Relaxed crystal structures

Gd4Cu2O (I4/mmm), relaxed in r2SCAN:
{"group": "I4/mmm", "cell": {"a": 4.727, "c": 13.9}, "sites": [["Gd", "4c", 0, 0.5, 0], ["Gd", "4e", 0, 0, 0.1871], ["Cu", "4e", 0, 0, 0.3803], ["O", "2a", 0, 0, 0]]}

CaGd2O3 (I4/mmm), relaxed in r2SCAN:
{"group": "I4/mmm", "cell": {"a": 3.422, "c": 14.615}, "sites": [["Ca", "2a", 0, 0, 0], ["Gd", "4e", 0, 0, 0.3299], ["O", "2b", 0, 0, 0.5], ["O", "4e", 0, 0, 0.1595]]}

Sr2Gd5As5O2 (I4/mmm), relaxed in r2SCAN:
{"group": "I4/mmm", "cell": {"a": 4.096, "c": 39.473}, "sites": [["Gd", "2a", 0, 0, 0], ["As", "2b", 0, 0, 0.5], ["As", "4e", 0, 0, 0.0758], ["Gd", "4e", 0, 0, 0.4257], ["Gd", "4e", 0, 0, 0.1539], ["As", "4e", 0, 0, 0.3521], ["O", "4e", 0, 0, 0.2162], ["Sr", "4e", 0, 0, 0.2789]]}

Cs2Gd5Au2As5 (I4/mmm), relaxed in r2SCAN:
{"group": "I4/mmm", "cell": {"a": 4.215, "c": 46.01}, "sites": [["Gd", "2a", 0, 0, 0], ["As", "2b", 0, 0, 0.5], ["As", "4e", 0, 0, 0.0634], ["Gd", "4e", 0, 0, 0.4359], ["Gd", "4e", 0, 0, 0.1257], ["As", "4e", 0, 0, 0.3712], ["Au", "4e", 0, 0, 0.19], ["Cs", "4e", 0, 0, 0.2814]]}

Ba2Gd5Te7 (I4/mmm), relaxed in r2SCAN:
{"group": "I4/mmm", "cell": {"a": 4.576, "c": 45.14}, "sites": [["Gd", "2a", 0, 0, 0], ["Te", "2b", 0, 0, 0.5], ["Te", "4e", 0, 0, 0.0686], ["Gd", "4e", 0, 0, 0.4314], ["Gd", "4e", 0, 0, 0.137], ["Te", "4e", 0, 0, 0.3628], ["Te", "4e", 0, 0, 0.2072], ["Ba", "4e", 0, 0, 0.2869]]}

GdTe (Fm-3m), relaxed in r2SCAN:
{"group": "Fm-3m", "cell": {"a": 6.226}, "sites": [["Gd", "4a", 0, 0, 0], ["Te", "4b", 0.5, 0.5, 0.5]]}

Ba2Gd5Sb3Te4 (I4/mmm), relaxed in r2SCAN:
{"group": "I4/mmm", "cell": {"a": 4.586, "c": 45.236}, "sites": [["Gd", "2a", 0, 0, 0], ["Sb", "2b", 0, 0, 0.5], ["Sb", "4e", 0, 0, 0.069], ["Gd", "4e", 0, 0, 0.4326], ["Gd", "4e", 0, 0, 0.1362], ["Te", "4e", 0, 0, 0.3627], ["Te", "4e", 0, 0, 0.2069], ["Ba", "4e", 0, 0, 0.2866]]}

Ba2Gd5Sb5Te2 (I4/mmm), relaxed in r2SCAN:
{"group": "I4/mmm", "cell": {"a": 4.596, "c": 45.513}, "sites": [["Gd", "2a", 0, 0, 0], ["Sb", "2b", 0, 0, 0.5], ["Sb", "4e", 0, 0, 0.0683], ["Gd", "4e", 0, 0, 0.4318], ["Gd", "4e", 0, 0, 0.1364], ["Sb", "4e", 0, 0, 0.3636], ["Te", "4e", 0, 0, 0.2079], ["Ba", "4e", 0, 0, 0.2883]]}

Ba2Gd7Sb5Te4 (I4/mmm), relaxed in r2SCAN:
{"group": "I4/mmm", "cell": {"a": 4.552, "c": 57.758}, "sites": [["Gd", "2a", 0, 0, 0], ["Sb", "2b", 0, 0, 0.5], ["Sb", "4e", 0, 0, 0.0538], ["Gd", "4e", 0, 0, 0.4464], ["Gd", "4e", 0, 0, 0.1066], ["Sb", "4e", 0, 0, 0.3919], ["Te", "4e", 0, 0, 0.1616], ["Gd", "4e", 0, 0, 0.3393], ["Ba", "4e", 0, 0, 0.2215], ["Te", "4e", 0, 0, 0.284]]}

Sr2Gd5As3Te4 (I4/mmm), relaxed in r2SCAN:
{"group": "I4/mmm", "cell": {"a": 4.393, "c": 43.551}, "sites": [["Gd", "2a", 0, 0, 0], ["As", "2b", 0, 0, 0.5], ["As", "4e", 0, 0, 0.0672], ["Gd", "4e", 0, 0, 0.4354], ["Gd", "4e", 0, 0, 0.132], ["Te", "4e", 0, 0, 0.3627], ["Te", "4e", 0, 0, 0.2084], ["Sr", "4e", 0, 0, 0.2866]]}

Sr2Gd5Sb3Te4 (I4/mmm), relaxed in r2SCAN:
{"group": "I4/mmm", "cell": {"a": 4.5, "c": 44.634}, "sites": [["Gd", "2a", 0, 0, 0], ["Sb", "2b", 0, 0, 0.5], ["Sb", "4e", 0, 0, 0.0702], ["Gd", "4e", 0, 0, 0.4314], ["Gd", "4e", 0, 0, 0.1383], ["Te", "4e", 0, 0, 0.3601], ["Te", "4e", 0, 0, 0.2108], ["Sr", "4e", 0, 0, 0.2864]]}

Ba2Gd5Bi2Te5 (I4/mmm), relaxed in r2SCAN:
{"group": "I4/mmm", "cell": {"a": 4.606, "c": 45.426}, "sites": [["Gd", "2a", 0, 0, 0], ["Te", "2b", 0, 0, 0.5], ["Bi", "4e", 0, 0, 0.0691], ["Gd", "4e", 0, 0, 0.4311], ["Gd", "4e", 0, 0, 0.1377], ["Te", "4e", 0, 0, 0.3623], ["Te", "4e", 0, 0, 0.2077], ["Ba", "4e", 0, 0, 0.2868]]}

Ba2Gd5Sb3Te4 (R-3m), relaxed in r2SCAN:
{"group": "R-3m", "cell": {"a": 4.525, "c": 79.649}, "sites": [["Gd", "3a", 0, 0, 0], ["Te", "6c", 0, 0, 0.0781], ["Gd", "6c", 0, 0, 0.1448], ["Sb", "6c", 0, 0, 0.2111], ["Ba", "6c", 0, 0, 0.2833], ["Te", "6c", 0, 0, 0.3553], ["Gd", "6c", 0, 0, 0.4345], ["Sb", "3b", 0, 0, 0.5]]}

Ba2Gd5Sb3Te4 (P3m1), relaxed in r2SCAN:
{"group": "P3m1", "cell": {"a": 4.494, "c": 27.053}, "sites": [["Gd", "1c", "2/3", "1/3", 0], ["Te", "1a", 0, 0, 0.0686], ["Ba", "1b", "1/3", "2/3", 0.1505], ["Te", "1c", "2/3", "1/3", 0.2346], ["Gd", "1a", 0, 0, 0.3032], ["Sb", "1b", "1/3", "2/3", 0.3657], ["Gd", "1c", "2/3", "1/3", 0.4326], ["Sb", "1a", 0, 0, 0.4974], ["Gd", "1b", "1/3", "2/3", 0.5623], ["Sb", "1c", "2/3", "1/3", 0.629], ["Gd", "1a", 0, 0, 0.6914], ["Te", "1b", "1/3", "2/3", 0.76], ["Ba", "1c", "2/3", "1/3", 0.8428], ["Te", "1a", 0, 0, 0.9286]]}
